Relaxed structures: Os3Al on amorphous ZrO2

The learned potential PET-MAD made the oxide and the electrode by melting and quenching. DFT then relaxed the atoms toward forces of 0.1 eV/Å.

A periodic stack of oxide and electrode (Al21O84Os61Zr42), relaxed in r2SCAN:
208
Lattice="10.5 0 0 0 10.5 0 0 0 26.0946" pbc="T T T"
Zr 2.289 8.303 0.154
Zr 9.787 0.435 0.322
Zr 2.29 2.849 0.288
Zr 10.002 5.865 0.619
Zr 7.647 3.106 0.706
O 0.988 9.835 0.733
O 3.55 4.323 0.81
O 1.017 4.451 0.915
O 3.827 6.881 0.949
O 1.124 6.998 1.106
O 6.097 9.865 1.158
O 3.483 1.5 1.342
O 6.444 7.286 1.305
O 3.425 9.417 1.402
O 0.806 1.802 1.485
O 6.201 4.606 1.676
O 6.204 1.996 1.831
O 8.92 4.487 1.771
O 8.807 9.712 1.914
O 8.737 1.774 2.029
Zr 2.454 5.59 2.051
O 9.299 6.984 2.28
Zr 4.885 8.246 2.294
Zr 2.109 0.336 2.35
Zr 7.214 0.325 2.714
Zr 7.514 6.099 2.751
Zr 10.31 2.884 3.034
Zr 5.632 3.42 3.358
O 1.216 4.451 3.437
O 3.876 4.786 3.364
O 3.079 7.309 3.396
O 0.891 9.488 3.396
Zr 9.572 8.558 3.56
O 5.728 6.908 3.689
O 5.749 9.6 3.715
O 4.071 2.261 3.886
O 1.466 1.921 3.954
O 7.337 4.487 4.049
O 3.233 10.263 4.028
O 6.499 1.617 4.393
O 8.03 7.378 4.396
O 8.28 9.985 4.491
Zr 2.713 3.629 4.738
O 9.547 2.056 4.765
Zr 2.211 8.639 4.846
Zr 4.312 6.235 5.033
O 0.445 7.534 4.981
Zr 4.586 0.733 5.134
O 5.087 4.252 5.388
Zr 6.513 8.427 5.369
O 2.537 5.624 5.613
O 4.165 8.257 5.591
Zr 7.972 0.978 5.987
Zr 0.767 1.618 5.988
O 0.925 3.74 5.97
Zr 7.074 4.742 6.097
O 1.412 10.049 6.145
O 3.09 2.005 6.205
O 9.061 5.244 6.157
Zr 0.508 5.865 6.213
O 6.186 10.349 6.202
O 5.963 6.534 6.395
O 7.394 2.846 6.693
O 9.789 0.605 7.037
Al 0.439 9.695 7.588
Al 3.342 2.206 8.035
Os 1.01 3.687 8.029
Os 6.909 9.541 8.005
Os 8.809 5.793 8.112
Al 6.348 6.975 8.172
Os 8.867 8.137 8.173
Al 7.74 2.965 8.465
Os 4.077 10.268 8.602
Os 10.004 1.782 8.883
Os 1.092 6.348 8.937
Os 2.952 4.596 9.233
Os 6.091 1.154 9.286
Os 2.898 7.999 9.411
Os 5.233 3.662 9.583
Os 1.843 0.137 9.673
Os 9.81 4.213 9.886
Os 10.456 8.857 9.896
Os 4.814 6.347 10.101
Os 7.305 4.931 10.172
Al 5.503 8.872 10.212
Os 8.069 10.285 10.21
Os 1.569 2.663 10.275
Os 3.962 1.55 10.579
Al 8.172 7.351 10.559
Os 8.09 2.335 10.866
Os 10.234 0.814 11.165
Al 2.649 6.406 11.268
Os 3.716 4.008 11.617
Os 0.04 6.848 11.564
Os 1.924 8.766 11.704
Os 6.064 0.908 11.854
Os 1.061 4.589 11.9
Os 6.433 6.293 12.222
Os 9.461 9.107 12.159
Al 2.31 0.767 12.288
Os 8.892 4.691 12.306
Os 6.93 8.963 12.388
Os 6.402 3.576 12.514
Os 4.364 7.801 12.656
Os 10.491 2.591 12.928
Al 8.336 0.914 13
Os 4.257 2.121 13.299
Os 8.578 7.045 13.492
Os 0.393 0.074 13.655
Os 4.53 5.27 13.675
Os 2.083 6.387 13.692
Al 4.973 9.999 13.921
Al 0.29 8.084 14.041
Os 2.197 3.711 14.051
Os 2.545 9.237 14.231
Os 8.481 3.079 14.392
Os 7.057 5.151 14.507
Al 10.409 5.258 14.471
Os 6.468 1.522 14.652
Os 6.461 7.752 14.724
Os 8.245 9.639 14.744
Os 2.635 1.182 14.943
Al 3.95 7.472 15.114
Os 0.214 1.966 15.447
Al 4.464 3.331 15.515
Os 9.302 7.283 15.969
Os 2.739 5.335 16.129
Os 0.12 9.808 16.121
Os 1.414 7.648 16.211
Os 5.26 5.736 16.338
Os 8.488 1.292 16.417
Os 6.055 10.064 16.357
Os 9.39 4.208 16.508
Os 6.751 3.429 16.552
Os 3.614 9.612 16.557
Os 1.999 3.126 16.794
Os 4.261 1.589 17.259
Al 7.69 5.765 17.294
Os 6.337 7.863 17.445
Al 8.452 9.345 17.353
Al 1.793 0.438 17.61
Al 0.32 5.941 17.71
Os 3.866 7.486 17.682
Al 10.275 2.538 18.028
Al 6.621 1.352 18.104
Al 4.803 3.982 18.175
O 2.046 0.336 19.433
O 2.919 7.301 19.438
O 10.485 6.444 19.46
Zr 2.47 2.341 19.563
O 7.105 0.896 19.802
O 10.448 2.502 19.836
O 4.889 4.711 19.899
O 1.967 4.337 20.01
Zr 6.858 8.869 20.101
Zr 3.136 9.187 20.244
O 5.044 9.827 20.156
O 8.511 4.109 20.326
O 6.709 6.97 20.479
Zr 0.007 4.697 20.631
Zr 8.509 2.071 20.683
Zr 6.765 5.046 20.801
Zr 3.265 5.757 20.814
O 8.757 9.043 20.875
O 3.75 2.169 21.121
Zr 10.281 7.761 21.122
O 1.328 9.07 21.183
Zr 5.438 0.988 21.372
O 6.694 2.764 21.534
O 1.345 6.301 21.745
O 4.016 7.405 21.825
O 9.226 6.181 21.972
O 6.727 10.104 22.141
O 9.182 1.192 22.348
O 3.516 9.974 22.261
O 0.369 3.96 22.414
O 3.168 4.602 22.534
O 1.552 1.59 22.62
O 6.588 5.223 22.74
Zr 1.439 10.134 23.01
O 10.275 8.764 23.069
Zr 8.483 9.719 23.129
O 5.127 1.759 23.245
Zr 3.25 2.635 23.18
O 8.518 3.608 23.469
Zr 1.548 5.433 23.586
O 7.62 7.946 23.625
Zr 4.156 8.28 23.613
Zr 6.48 3.296 23.692
Zr 10.213 2.506 23.751
Zr 8.319 5.956 23.834
O 0.169 0.557 24.531
O 1.653 3.478 24.512
O 4.726 4.066 24.538
O 2.711 6.851 24.522
O 2.52 9.294 24.498
O 10.28 5.596 24.646
O 5.474 7.083 24.837
O 5.28 9.653 24.831
O 3.323 1.613 25.018
O 8.284 9.99 25.218
O 7.141 4.646 25.349
O 6.552 1.991 25.4
O 9.329 2.397 25.7
Zr 6.958 8.411 25.671
O 8.451 6.908 25.763
Zr 4.996 0.821 25.994
Zr 5.158 5.397 25.969

A periodic stack of oxide and electrode (Al21O84Os61Zr42), relaxed in r2SCAN:
208
Lattice="10.5 0 0 0 10.5 0 0 0 26.327" pbc="T T T"
Zr 7.698 1.651 0.244
Zr 6.348 8.47 0.168
Zr 3.834 10.46 0.314
Zr 3.508 3.418 0.739
O 7.364 3.705 0.675
O 6.761 10.476 0.919
O 9.622 2.293 1.067
O 10.061 4.782 1.134
O 5.676 6.642 1.147
Zr 9.495 6.743 1.103
O 1.723 2.606 1.218
O 4.623 8.883 1.305
O 2.007 10.226 1.271
O 7.972 8.305 1.493
O 4.437 1.637 1.675
O 2.172 7.383 1.763
O 10.214 10.214 1.85
O 3.916 4.788 2.135
Zr 8.629 3.743 2.373
O 8.117 5.79 2.399
Zr 4.028 7.098 2.423
Zr 0.742 1.492 2.492
O 7.627 1.731 2.478
Zr 8.197 10.012 2.473
Zr 1.326 8.799 2.901
O 10.058 7.537 2.975
Zr 5.631 1.378 3.406
O 10.233 2.942 3.503
O 3.37 8.723 3.594
O 6.532 10.03 3.663
O 1.39 0.221 3.904
O 5.79 3.364 3.886
O 2.565 3.011 4.21
Zr 3.944 4.442 4.173
O 2.607 5.952 4.216
O 5.169 6.317 4.219
Zr 8.719 6.501 4.226
O 8.32 4.35 4.436
O 9.115 10.046 4.369
O 4.178 0.898 4.842
O 1.152 8.488 5.101
O 10.325 5.844 5.208
O 7.596 7.757 5.292
O 6.925 1.467 5.351
Zr 10.327 3.723 5.403
Zr 3.608 9.456 5.423
Zr 7.412 10.014 5.614
O 0.624 1.893 5.834
Zr 6.817 3.444 5.764
Zr 0.289 10.361 5.769
Zr 1.686 6.63 5.853
Zr 2.805 2.128 6.037
Zr 5.675 7.09 6.045
O 5.55 9.192 6.048
O 4.535 3.45 6.157
O 3.596 7.51 6.169
O 1.625 4.374 6.483
O 2.322 0.079 6.553
O 8.835 3.521 6.732
O 6.588 5.309 6.663
O 8.988 10.392 6.882
Os 4.782 2.875 8.127
Al 1.546 4.672 8.286
Al 9.245 4.002 8.401
Al 9.542 0.409 8.483
Al 6.115 5.155 8.463
Os 1.553 10.451 8.51
Os 1.417 7.304 8.639
Os 4.949 7.368 8.887
Os 6.379 1.244 9.029
Os 9.716 6.405 9.168
Os 0.921 2.28 9.416
Al 3.859 0.898 9.45
Os 7.386 7.412 9.623
Os 8.499 2.254 9.944
Os 3.106 8.816 9.874
Os 3.264 3.584 10.034
Os 3.195 5.982 9.985
Os 5.62 9.525 10.072
Os 0.237 9.132 10.234
Os 8.272 9.713 10.412
Os 5.995 3.26 10.543
Al 10.477 4.424 10.678
Os 7.799 5.017 10.683
Os 2.029 0.423 11.12
Al 5.61 6.793 11.328
Os 0.897 6.885 11.269
Os 10.107 1.036 11.414
Os 6.811 0.95 11.638
Al 8.896 7.421 11.664
Os 4.075 2.142 12.011
Os 1.44 2.717 12.105
Os 3.932 9.592 12.197
Al 8.534 3.062 12.253
Os 3.063 7.205 12.397
Os 6.659 8.914 12.421
Os 4.622 4.881 12.553
Al 1.975 4.989 12.698
Al 1.063 9.153 12.66
Os 9.867 5.388 13.001
Os 8.958 9.934 12.997
Os 7.238 5.459 13.209
Os 6.176 2.954 13.357
Os 5.399 0.377 13.766
Os 2.533 0.768 13.761
Os 10.408 1.578 13.824
Os 5.385 7.189 14.034
Os 8.793 7.58 14.185
Al 3.56 3.076 14.315
Os 0.9 7.157 14.394
Al 7.858 1.091 14.491
Os 3.071 8.694 14.548
Os 8.706 3.493 14.596
Os 0.939 3.97 14.812
Os 3.202 5.877 14.809
Os 7.018 9.211 15.036
Os 0.524 9.848 14.972
Os 5.583 4.784 15.123
Os 9.616 5.638 15.646
Os 5.854 2.161 15.778
Os 3.975 0.27 15.882
Os 7.117 6.603 15.919
Os 1.816 1.692 16.162
Os 4.893 8.352 16.267
Os 9.776 1.856 16.404
Os 10.041 8.102 16.629
Os 2.886 3.888 16.657
Os 8.688 10.164 16.69
Os 1.437 6.064 16.788
Os 7.797 4.165 16.898
Os 2.167 8.438 16.959
Os 6.167 0.023 17.298
Os 4.291 6.255 17.397
Al 5.383 3.829 17.486
Al 0.214 3.891 17.513
Os 3.941 1.794 17.871
Al 7.742 1.931 17.901
Al 0.654 10.315 17.855
Al 7.361 8.3 17.972
Os 8.993 6.368 18.069
Al 3.826 9.802 18.285
Al 6.568 5.726 18.625
Al 3.408 4.499 18.985
O 0.273 3.617 19.285
O 0.221 0.045 19.697
Zr 6.691 0.064 19.823
O 7.936 1.828 19.79
Zr 3.036 7.356 19.754
O 7.202 8.613 19.834
O 9.53 6.695 20.024
O 3.838 9.318 20.007
O 2.273 5.255 20.112
Zr 10.138 1.982 20.281
O 4.292 3.695 20.363
Zr 6.29 3.241 20.529
Zr 0.206 5.213 20.535
O 6.688 5.32 20.493
O 5.325 1.3 20.606
O 1.838 2.097 20.91
Zr 3.425 0.632 20.993
Zr 7.785 7.075 21.044
O 1.471 8.097 21.055
O 9.524 3.74 21.489
Zr 0.076 9.575 21.561
O 3.804 7.044 21.679
Zr 2.73 3.703 21.839
O 9.729 0.978 22.013
O 9.012 8.481 22.063
O 1.293 5.152 22.264
O 7.119 0.104 22.424
O 6.866 3.032 22.382
O 6.294 7.603 22.372
O 1.835 10.358 22.366
O 4.176 9.673 22.597
O 3.866 1.919 22.676
O 8.688 6.128 22.783
Zr 2.615 8.291 22.864
O 4.249 4.416 23.022
Zr 8.563 4.162 23.296
Zr 5.07 6.232 23.289
Zr 5.994 9.352 23.421
O 1.805 3.227 23.695
O 0.815 7.389 23.657
Zr 8.625 0.578 23.786
O 10.199 9.713 23.904
Zr 2.3 1.23 23.998
Zr 5.315 2.876 24.059
O 6.679 4.725 24.126
O 3.267 6.801 24.142
Zr 9.303 7.675 24.138
Zr 1.604 5.499 24.224
O 9.056 2.616 24.553
O 7.709 9.011 24.587
O 10.175 4.945 24.658
O 6.684 1.566 24.775
O 5.736 7.102 24.951
O 2.388 9.88 25.053
O 5.153 9.715 25.246
O 0.831 1.437 25.356
O 3.783 1.787 25.358
O 4.907 4.088 25.729
O 9.014 0.31 25.848
O 8.178 6.546 25.808
Zr 0.244 3.35 25.981
O 2.062 4.51 25.955
Zr 0.445 9.994 26.042
O 10.343 8.027 26.069
Zr 6.516 5.366 26.178

A periodic stack of oxide and electrode (Al21O84Os61Zr42), relaxed in r2SCAN:
208
Lattice="10.5 0 0 0 10.5 0 0 0 26.4064" pbc="T T T"
O 4.362 3.229 0.044
Zr 8.267 2.561 0.108
Zr 8.299 9.46 0.13
Zr 1.826 5.798 0.246
O 0.946 1.17 0.51
O 4.838 7.147 0.701
Zr 2.496 2.543 0.783
O 6.368 1.749 0.851
O 6.95 4.553 0.916
O 8.764 0.802 0.988
O 8.258 7.055 1.098
O 2.422 7.747 1.168
Zr 9.061 5.225 1.602
O 6.849 9.363 1.601
O 0.367 6.141 1.717
Zr 5.463 3.465 1.797
O 2.609 4.452 1.844
O 9.668 9.201 1.892
O 9.224 3.156 2.004
O 4.07 1.681 2.127
Zr 10.357 0.838 2.272
Zr 0.855 8.092 2.523
Zr 5.975 0.413 2.604
Zr 4.283 7.627 2.697
O 1.564 2.111 2.774
O 4.254 9.573 2.819
O 6.288 7.065 2.858
Zr 7.93 8.268 3.073
O 1.337 10.029 3.094
O 6.524 2.378 3.259
O 7.991 5.071 3.384
O 5.117 4.467 3.564
Zr 2.99 0.722 3.725
O 2.398 7.407 3.715
O 9.872 7.505 3.848
O 9.357 1.328 3.935
Zr 2.045 4.001 3.857
O 7.446 10.06 3.946
Zr 8.798 3.319 4.154
O 0.134 4.017 4.29
O 5.031 0.688 4.567
O 3.272 2.603 4.615
Zr 6.431 5.911 4.681
O 4.696 7.035 4.693
Zr 5.348 2.831 5.04
O 7.635 7.563 5.031
O 2.507 5.135 5.449
O 7.546 2.366 5.593
O 2.694 10.404 5.648
Zr 8.328 0.488 5.664
Zr 2.889 7.004 5.666
Zr 9.508 7.147 5.783
O 8.607 5.281 5.879
O 5.762 4.577 6.123
O 1.05 7.832 6.144
O 10.302 0.964 6.224
O 9.361 9.075 6.582
Zr 4.681 10.37 6.628
Zr 1.005 9.89 6.674
O 6.716 10.197 6.742
O 4.724 1.899 6.754
O 3.951 8.321 6.935
Al 8.373 5.018 7.6
Os 9.838 1.545 8.106
Os 5.96 4.938 8.214
Al 4.709 7.483 8.32
Al 9.224 8.742 8.438
Al 7.317 2.534 8.601
Os 4.603 2.051 8.718
Os 6.682 9.56 8.697
Al 3.584 4.393 8.949
Os 7.186 7.202 9.043
Os 9.836 3.67 9.05
Al 1.845 2.297 9.209
Al 1.206 7.794 9.16
Os 0.761 10.271 9.315
Os 9.723 6.359 9.437
Al 3.361 0.048 9.577
Os 8.684 0.322 9.795
Os 1.346 4.771 10.08
Al 7.708 4.855 10.106
Os 3.176 6.711 10.151
Os 5.672 3.483 10.539
Os 4.874 8.776 10.609
Os 5.981 0.79 10.715
Os 5.658 6.231 10.827
Os 8.133 2.572 11.036
Al 7.386 8.987 11.158
Os 3.64 2.123 11.35
Os 10.071 8.781 11.327
Os 2.301 8.88 11.322
Os 9.799 4.503 11.527
Os 3.686 4.691 11.627
Al 1.25 0.739 11.663
Os 8.47 6.742 11.709
Os 1.232 6.646 11.98
Os 8.696 0.43 12.348
Al 1.574 3.502 12.362
Os 4.064 10.453 12.448
Os 3.84 7.146 12.604
Os 5.953 2.329 12.839
Os 5.839 4.998 13.017
Os 6.314 7.571 13.053
Al 8.084 3.777 13.275
Os 8.758 8.443 13.541
Os 6.49 10.157 13.45
Os 10.14 2.312 13.627
Os 10.278 5.316 13.808
Os 2.248 1.36 13.889
Os 0.046 10.268 13.921
Os 2.217 8.889 13.952
Os 3.925 3.665 14.168
Os 7.863 5.995 14.41
Os 2.338 6.149 14.413
Os 7.784 1.535 14.609
Os 4.781 1.194 14.768
Al 4.653 8.828 14.753
Os 0.222 7.732 14.912
Os 1.411 3.674 15.008
Os 4.95 6.16 15.14
Os 6.373 3.655 15.217
Al 7.09 7.979 15.728
Os 9.093 3.717 15.846
Os 9.216 9.698 15.956
Os 0.601 1.276 16.061
Os 2.827 10.389 16.051
Al 0.243 5.645 16.249
Os 6.657 10.324 16.201
Os 2.849 7.777 16.402
Al 2.989 2.479 16.647
Os 7.272 5.699 16.819
Os 8.599 1.432 16.989
Al 5.466 1.888 17.023
Os 2.663 5.144 16.955
Os 4.912 4.348 17.215
Os 9.357 7.505 17.253
Al 0.863 9.461 17.349
Os 0.685 3.536 17.517
Os 4.873 9.514 17.496
Os 7.432 3.374 17.84
Al 4.939 6.92 17.781
Os 1.132 7.132 18.143
Os 9.346 5.143 18.246
Al 7.675 8.969 18.4
O 8.148 0.043 19.308
Zr 6.33 1.049 19.466
O 5.357 6.536 19.535
O 7.474 2.77 19.709
Zr 5.05 4.434 19.884
Zr 1.281 4.87 19.975
O 1.409 7.009 20.076
O 7.709 8.228 20.126
O 0.493 10.249 20.324
O 4.972 2.356 20.371
O 3.215 4.755 20.352
O 9.487 5.333 20.412
Zr 5.46 8.255 20.559
O 0.381 3.14 20.78
O 5.615 10.295 20.926
Zr 9.107 9.908 21.017
Zr 8.769 3.401 21.135
Zr 1.698 8.758 21.234
O 2.795 0.037 21.508
O 7.028 4.921 21.495
Zr 8.297 6.685 21.515
O 3.701 7.893 21.463
Zr 1.087 1.392 21.686
O 9.336 1.388 21.744
O 9.899 8.144 21.692
Zr 4.434 1.229 22.004
O 2.815 2.507 21.999
O 6.908 2.294 22.249
O 6.501 7.626 22.255
O 7.977 9.916 22.767
O 1.664 7.636 22.927
O 4.336 4.887 22.979
O 0.528 10.123 22.96
O 8.874 3.748 23.147
O 1.568 4.944 23.241
Zr 3.425 6.629 23.202
Zr 6.253 4.063 23.34
O 9.248 6.416 23.348
O 5.132 0.163 23.636
Zr 8.128 1.358 23.566
O 0.972 2.205 23.6
O 4.709 2.597 23.705
Zr 2.75 3.36 23.842
Zr 6.363 9.063 23.804
Zr 10.487 8.093 23.908
O 4.593 8.046 24.172
Zr 10.262 4.786 24.267
O 6.497 5.471 24.696
Zr 0.898 0.591 24.93
O 6.963 2.676 24.863
O 7.177 0.134 25.15
O 9.467 1.726 25.054
O 1.901 9.291 25.119
O 3.031 6.446 25.216
O 2.859 1.589 25.257
O 0.374 6.54 25.307
O 7.259 8.072 25.328
O 9.863 9.46 25.278
Zr 5.17 1.38 25.447
O 1.608 3.959 25.756
Zr 3.54 8.546 25.891
O 9.288 4.412 26.091
O 4.597 10.15 26.325
Zr 6.561 6.443 26.383

A periodic stack of oxide and electrode (Al21O84Os61Zr42), relaxed in r2SCAN:
208
Lattice="10.5 0 0 0 10.5 0 0 0 26.0409" pbc="T T T"
O 4.444 2.512 0.078
Zr 7.01 5.661 0.342
Zr 8.854 8.973 0.332
Zr 3.575 7.314 0.481
O 4.788 8.991 0.643
O 2.512 0.394 0.668
Zr 9.848 3.907 0.661
O 8.461 2.223 0.765
O 1.085 2.625 0.922
O 0.831 5.149 1.03
O 1.839 8.154 1.05
Zr 6.398 2.258 1.138
O 5.158 6.201 1.133
O 7.352 7.616 1.091
O 10.38 10.385 1.199
O 9.826 7.749 1.604
O 5.227 0.772 1.783
O 6.316 4.189 1.785
O 8.512 5.221 1.808
O 7.882 10.034 1.918
O 3.219 3.863 2.031
Zr 5.962 9.438 2.326
Zr 1.772 9.832 2.31
Zr 0.97 6.602 2.375
O 3.163 6.743 2.605
Zr 9.335 1.098 2.677
O 9.805 3.14 2.789
Zr 4.578 5.095 2.821
Zr 8.274 7.171 3.015
O 7.381 1.932 3.125
Zr 1.606 2.998 3.236
O 0.913 0.917 3.288
Zr 7.781 4.012 3.449
O 3.527 9.707 3.392
O 6.166 7.85 3.566
O 10.035 6.473 3.75
O 1.287 8.368 3.777
O 1.501 4.885 3.888
O 5.629 3.797 4.071
O 3.272 2.246 4.295
O 6.02 10.39 4.263
O 7.573 5.733 4.355
Zr 3.216 7.552 4.649
O 8.54 8.454 4.568
O 9.212 0.904 4.742
O 4.192 5.776 4.736
Zr 3.946 0.503 5.022
Zr 7.212 1.364 5.226
O 0.846 2.84 5.234
O 7.993 3.312 5.393
Zr 10.379 7.738 5.39
Zr 6.564 8.556 5.523
O 4.476 8.744 5.718
Zr 4.548 3.777 5.795
O 1.751 6.871 5.832
O 5.274 1.761 5.977
Zr 1.028 4.743 6.023
Zr 0.299 1.12 6.189
O 9.825 5.898 6.197
O 0.197 9.518 6.294
O 7.383 10.22 6.446
O 2.399 0.62 6.455
Zr 8.008 5.006 6.637
O 7.389 7.127 6.736
O 2.907 4.575 6.781
O 5.944 4.775 6.77
Os 10.258 9.211 8.243
Al 7.993 10.473 8.151
Al 2.524 0.641 8.304
Os 10.148 3.486 8.336
Al 8.072 7.644 8.293
Al 3.223 5.116 8.515
Os 5.801 4.222 8.739
Al 5.593 0.901 8.787
Os 7.768 2.581 8.842
Os 10.206 1.084 9.042
Os 3.98 2.691 9.157
Os 5.017 6.875 9.461
Os 8.607 5.138 9.58
Os 0.911 5.21 9.635
Os 6.425 9.106 9.613
Os 3.941 9.46 9.63
Os 2.364 7.418 9.703
Os 1.563 2.714 9.829
Os 10.174 7.327 9.783
Os 1.157 9.725 10.348
Os 7.472 0.848 10.747
Os 7.721 7.214 10.781
Os 9.106 9.505 10.873
Al 5.584 2.58 11.017
Os 9.017 2.899 11.016
Os 6.16 5.107 11.13
Os 3.03 0.992 11.174
Os 3.557 6.085 11.414
Os 3.349 3.704 11.532
Os 5.332 10.402 11.655
Os 0.466 1.434 11.896
Os 0.714 4.145 11.907
Os 5.409 7.811 11.884
Os 1.13 7.027 11.997
Os 2.963 8.844 11.955
Os 8.619 5.047 12.224
Os 9.229 7.56 12.695
Os 7.199 2.884 12.915
Os 0.415 9.468 12.856
Os 8.712 0.602 12.969
Os 4.505 1.8 13.331
Os 7.256 9.052 13.341
Al 5.005 4.323 13.446
Al 6.706 6.351 13.373
Al 2.306 5.224 13.576
Al 2.04 2.663 13.678
Os 9.704 3.083 13.723
Al 2.516 0.189 13.805
Os 4.147 6.801 13.885
Os 10.389 5.674 14.066
Os 4.69 9.491 14.051
Os 6.626 0.784 14.434
Al 2.137 8.171 14.459
Os 0.278 0.897 14.699
Os 8.039 4.704 14.909
Os 8.32 7.312 15.022
Os 6.057 3.18 15.608
Os 3.492 3.834 15.672
Os 5.691 5.828 15.661
Al 4.287 1.15 15.811
Os 0.766 3.555 15.811
Os 0.118 8.214 15.839
Al 8.831 10.073 15.808
Os 1.851 5.947 15.949
Os 6.447 8.796 15.859
Os 8.604 2.335 15.961
Os 4.073 7.792 16.285
Os 2.335 10.064 16.444
Os 9.857 5.688 16.522
Os 6.66 0.751 16.918
Al 2.371 2.048 17.234
Os 10.47 1.371 17.383
Os 7.415 4.953 17.419
Al 3.898 5.529 17.557
Al 8.741 7.611 17.661
Al 1.938 7.753 17.701
Os 6.105 7.179 17.847
Al 4.649 9.686 17.753
Al 9.77 3.612 18.02
Os 0.049 9.474 18.007
Al 6.382 2.812 18.157
Os 7.556 9.605 18.383
O 2.895 2.29 19.092
O 3.658 5.206 19.398
O 7.729 5.353 19.449
O 0.031 4.51 19.48
O 1.903 7.283 19.473
O 4.064 9.228 19.528
O 1.184 10.056 19.818
O 5.881 3.088 19.882
Zr 3.055 0.451 20.045
Zr 1.879 3.836 19.95
O 5.666 7.189 19.954
Zr 9.88 0.886 20.123
Zr 5.817 5.131 20.182
O 7.86 0.053 20.28
O 8.64 2.662 20.44
Zr 0.236 8.145 20.429
Zr 3.625 7.255 20.56
Zr 6.101 9.24 20.577
O 5.274 0.59 20.875
Zr 8.96 4.746 20.877
O 0.815 2.293 21.141
Zr 6.899 1.763 21.186
O 9.742 6.6 21.619
O 10.071 9.581 21.676
O 2.083 4.44 21.825
O 7.048 4.935 21.844
O 2.722 0.312 21.919
O 4.492 5.763 21.945
O 4.58 8.511 21.987
O 2.14 7.537 22.123
O 7.16 8.627 22.288
O 8.263 0.92 22.741
O 9.533 4.171 22.763
O 6.48 2.582 23.006
Zr 0.83 3.204 23.007
Zr 2.797 9.308 23.163
Zr 8.793 9.494 23.234
Zr 5.901 4.452 23.518
Zr 2.972 5.819 23.459
Zr 9.847 6.089 23.74
Zr 5.771 8.278 23.815
O 3.995 4.149 23.963
O 1.074 5.165 24.008
O 4.516 10.006 24.131
O 3.694 7.603 24.357
O 9.692 7.985 24.413
O 1.418 10.034 24.354
Zr 7.956 1.941 24.508
O 1.994 2.353 24.472
O 6.247 6.325 24.468
O 10 2.65 24.774
O 7.303 9.004 24.82
O 9.26 0.149 24.974
O 6.863 3.783 25.254
O 8.941 5.36 25.342
O 6.477 1.038 25.501
Zr 0.7 0.948 25.557
O 2.967 5.603 25.641
Zr 4.377 0.452 25.905
Zr 2.799 3.617 26.006
